Relaxed structures: Pm-3m PrMg(100) on P-6m2 WC(10-10)

5 cells of PrMg(100) on 9 of WC(10-10), with [02-1] along [0001]; the film is strained by −0.3% and −2.8% in the plane and +2.5% along its normal. The learned potential PET-MAD placed the film on the substrate, for up to three pairs of terminations. DFT then relaxed up to 6 Å on each side of the interface, with the rest of the substrate held and the rest of the film rigid, and the same atoms of each slab alone.

The interface (45 C, 15 Mg, 15 Pr and 45 W atoms), relaxed in r2SCAN+rVV10:
120
Lattice="8.4986 0 0 0 8.7147 0 0 0 38.4" pbc="T T F"
W 2.83 0 7.526
W 5.663 0 7.526
W 8.496 0 7.526
W 2.83 2.904 7.526
W 5.663 2.904 7.526
W 8.496 2.904 7.526
W 2.83 5.809 7.526
W 5.663 5.809 7.526
W 8.496 5.809 7.526
C 1.413 1.452 8.252
C 4.246 1.452 8.252
C 7.079 1.452 8.252
C 1.413 4.357 8.252
C 4.246 4.357 8.252
C 7.079 4.357 8.252
C 1.413 7.262 8.252
C 4.246 7.262 8.252
C 7.079 7.262 8.252
W 2.831 1.452 9.956
W 5.664 1.452 9.956
W 8.497 1.452 9.956
W 2.831 4.357 9.956
W 5.664 4.357 9.956
W 8.497 4.357 9.956
W 2.831 7.262 9.956
W 5.664 7.262 9.956
W 8.497 7.262 9.956
C 1.411 0 10.813
C 4.244 0 10.813
C 7.077 0 10.813
C 1.411 2.905 10.813
C 4.244 2.905 10.813
C 7.077 2.905 10.813
C 1.411 5.81 10.813
C 4.244 5.81 10.813
C 7.077 5.81 10.813
W 0 0 12.487
W 2.833 0 12.487
W 5.666 0 12.487
W 0 2.905 12.487
W 2.833 2.905 12.487
W 5.666 2.905 12.487
W 0 5.81 12.487
W 2.833 5.81 12.487
W 5.666 5.81 12.487
C 1.416 1.452 13.325
C 4.249 1.452 13.325
C 7.082 1.452 13.325
C 1.416 4.357 13.325
C 4.249 4.357 13.325
C 7.082 4.357 13.325
C 1.416 7.262 13.325
C 4.249 7.262 13.325
C 7.082 7.262 13.325
W 5.664 1.446 15.003
W 0.001 1.451 15.002
W 2.833 1.457 15.008
W 0.002 4.364 15.003
W 2.833 4.353 15.008
W 5.665 4.359 15.002
W 2.833 7.262 15
W 5.668 7.259 15.009
W 8.496 7.266 15.009
C 1.406 0.004 15.844
C 7.076 0.001 15.844
C 7.082 2.905 15.819
C 1.41 5.816 15.837
C 4.26 5.806 15.843
C 7.089 5.809 15.844
C 4.255 8.709 15.837
C 1.426 2.91 15.851
C 4.24 2.9 15.851
W 8.495 0.015 17.541
W 5.676 2.912 17.478
W 8.49 2.898 17.477
W 2.833 5.819 17.472
W 5.669 5.795 17.54
W 2.833 8.704 17.473
W 5.653 0.004 17.553
W 2.833 2.905 17.605
W 0.013 5.805 17.554
C 7.082 7.262 18.174
C 4.206 1.417 18.324
C 1.374 1.489 18.326
C 7.04 1.46 18.27
C 4.291 4.32 18.327
C 1.459 4.392 18.325
C 7.124 4.351 18.271
C 4.245 7.216 18.29
C 1.421 7.308 18.292
Pr 2.27 0.344 20.386
Pr 5.368 2.277 20.39
Pr 0.285 3.522 20.386
Pr 3.382 5.463 20.383
Pr 7.079 7.26 20.526
Mg 7.963 1.067 22.638
Mg 2.826 2.904 22.629
Mg 6.191 4.737 22.637
Mg 1.057 6.382 22.656
Mg 4.599 8.133 22.655
Pr 1.981 0.277 24.598
Pr 5.395 2.029 24.579
Pr 0.259 3.774 24.58
Pr 3.675 5.526 24.599
Pr 7.077 7.26 24.676
Mg 7.927 1.159 26.543
Mg 2.827 2.902 26.543
Mg 6.227 4.645 26.543
Mg 1.128 6.388 26.543
Mg 4.527 8.131 26.543
Pr 1.979 0.285 28.613
Pr 5.378 2.028 28.613
Pr 0.279 3.771 28.613
Pr 3.678 5.514 28.613
Pr 7.078 7.257 28.613
Mg 7.931 1.155 30.7
Mg 2.832 2.898 30.7
Mg 6.232 4.641 30.7
Mg 1.133 6.384 30.7
Mg 4.532 8.127 30.7

The strained slab of Pm-3m PrMg(100) alone (15 Mg and 15 Pr atoms), relaxed in r2SCAN+rVV10:
30
Lattice="8.4986 0 0 0 8.7147 0 0 0 24" pbc="T T F"
Pr 1.978 0.289 7.168
Pr 5.378 2.032 7.168
Pr 0.279 3.775 7.168
Pr 3.678 5.518 7.168
Pr 7.077 7.261 7.168
Mg 7.927 1.161 9.034
Mg 2.828 2.904 9.034
Mg 6.227 4.647 9.034
Mg 1.128 6.39 9.034
Mg 4.528 8.133 9.034
Pr 1.978 0.289 10.948
Pr 5.378 2.032 10.948
Pr 0.278 3.775 10.948
Pr 3.678 5.518 10.948
Pr 7.077 7.261 10.948
Mg 7.927 1.161 12.941
Mg 2.828 2.904 12.941
Mg 6.227 4.647 12.941
Mg 1.128 6.39 12.941
Mg 4.528 8.133 12.941
Pr 1.979 0.287 15.011
Pr 5.379 2.03 15.011
Pr 0.279 3.773 15.011
Pr 3.679 5.516 15.011
Pr 7.078 7.259 15.011
Mg 7.932 1.157 17.098
Mg 2.833 2.9 17.098
Mg 6.232 4.643 17.098
Mg 1.133 6.386 17.098
Mg 4.532 8.129 17.098

The interface (45 C, 15 Mg, 15 Pr and 45 W atoms), relaxed in r2SCAN+rVV10:
120
Lattice="8.4986 0 0 0 8.7147 0 0 0 36" pbc="T T F"
W 2.83 0 6.516
W 5.663 0 6.516
W 8.496 0 6.516
W 2.83 2.904 6.516
W 5.663 2.904 6.516
W 8.496 2.904 6.516
W 2.83 5.809 6.516
W 5.663 5.809 6.516
W 8.496 5.809 6.516
C 1.413 1.452 7.242
C 4.246 1.452 7.242
C 7.079 1.452 7.242
C 1.413 4.357 7.242
C 4.246 4.357 7.242
C 7.079 4.357 7.242
C 1.413 7.262 7.242
C 4.246 7.262 7.242
C 7.079 7.262 7.242
W 2.831 1.452 8.947
W 5.664 1.452 8.947
W 8.497 1.452 8.947
W 2.831 4.357 8.947
W 5.664 4.357 8.947
W 8.497 4.357 8.947
W 2.831 7.262 8.947
W 5.664 7.262 8.947
W 8.497 7.262 8.947
C 1.411 0 9.803
C 4.244 0 9.803
C 7.077 0 9.803
C 1.411 2.905 9.803
C 4.244 2.905 9.803
C 7.077 2.905 9.803
C 1.411 5.81 9.803
C 4.244 5.81 9.803
C 7.077 5.81 9.803
W 0 0 11.477
W 2.833 0 11.477
W 5.666 0 11.477
W 0 2.905 11.477
W 2.833 2.905 11.477
W 5.666 2.905 11.477
W 0 5.81 11.477
W 2.833 5.81 11.477
W 5.666 5.81 11.477
C 1.416 1.452 12.316
C 4.249 1.452 12.316
C 7.082 1.452 12.316
C 1.416 4.357 12.316
C 4.249 4.357 12.316
C 7.082 4.357 12.316
C 1.416 7.262 12.316
C 4.249 7.262 12.316
C 7.082 7.262 12.316
W 0 1.458 13.992
W 2.833 1.453 13.991
W 5.665 1.452 13.992
W 0 4.357 14.003
W 2.831 4.358 13.993
W 5.668 4.357 13.993
W 0.001 7.257 13.992
W 2.834 7.263 13.992
W 5.666 7.262 13.991
C 1.425 0.003 14.819
C 4.249 0 14.816
C 1.412 2.903 14.841
C 4.249 2.905 14.814
C 7.08 2.902 14.838
C 1.419 5.813 14.838
C 4.25 5.81 14.814
C 7.087 5.811 14.841
C 7.074 8.712 14.82
W 0 0 16.459
W 2.826 0.022 16.51
W 2.841 2.903 16.497
W 5.664 2.912 16.507
W 8.479 2.889 16.532
W 0.02 5.825 16.531
W 2.835 5.802 16.507
W 5.658 5.812 16.497
W 5.673 8.693 16.511
C 4.25 4.357 17.119
C 4.265 1.455 17.173
C 1.421 4.341 17.233
C 7.077 4.374 17.233
C 4.234 7.26 17.175
C 7.071 1.401 17.327
C 1.371 1.457 17.328
C 1.427 7.314 17.325
C 7.127 7.258 17.327
Mg 5.444 1.336 19.071
Mg 1.296 3.072 19.102
Mg 7.208 5.641 19.103
Mg 3.05 7.383 19.071
Mg 4.25 4.359 19.307
Pr 8.493 0.004 19.376
Pr 6.808 3.376 21.442
Pr 1.692 5.34 21.44
Pr 3.299 1.73 21.522
Pr 5.202 6.989 21.52
Mg 6.053 0.861 23.404
Mg 0.808 2.559 23.425
Mg 4.25 4.359 23.42
Mg 7.694 6.16 23.425
Mg 2.45 7.855 23.404
Pr 0.002 0.001 25.388
Pr 3.401 1.744 25.388
Pr 6.801 3.487 25.388
Pr 1.701 5.23 25.388
Pr 5.101 6.973 25.388
Mg 5.955 0.873 27.443
Mg 0.855 2.616 27.443
Mg 4.255 4.359 27.443
Mg 7.654 6.102 27.443
Mg 2.555 7.845 27.443
Pr 3.403 1.741 29.374
Pr 6.803 3.484 29.374
Pr 1.704 5.227 29.374
Pr 5.103 6.97 29.374
Pr 0.004 8.713 29.374

The strained slab of Pm-3m PrMg(100) alone (15 Mg and 15 Pr atoms), relaxed in r2SCAN+rVV10:
30
Lattice="8.4986 0 0 0 8.7147 0 0 0 24" pbc="T T F"
Mg 5.958 0.887 6.979
Mg 0.859 2.63 6.979
Mg 4.258 4.373 6.979
Mg 7.658 6.116 6.979
Mg 2.559 7.859 6.979
Pr 0.009 0.016 9.065
Pr 3.408 1.759 9.065
Pr 6.807 3.502 9.065
Pr 1.708 5.245 9.065
Pr 5.108 6.988 9.065
Mg 5.957 0.888 11.103
Mg 0.857 2.631 11.103
Mg 4.257 4.374 11.103
Mg 7.656 6.117 11.103
Mg 2.557 7.859 11.103
Pr 0.006 0.017 13.112
Pr 3.406 1.76 13.112
Pr 6.805 3.503 13.112
Pr 1.706 5.246 13.112
Pr 5.105 6.989 13.112
Mg 5.959 0.889 15.168
Mg 0.86 2.632 15.168
Mg 4.259 4.375 15.168
Mg 7.659 6.118 15.168
Mg 2.56 7.861 15.168
Pr 0.009 0.014 17.099
Pr 3.408 1.757 17.099
Pr 6.807 3.5 17.099
Pr 1.708 5.242 17.099
Pr 5.108 6.985 17.099
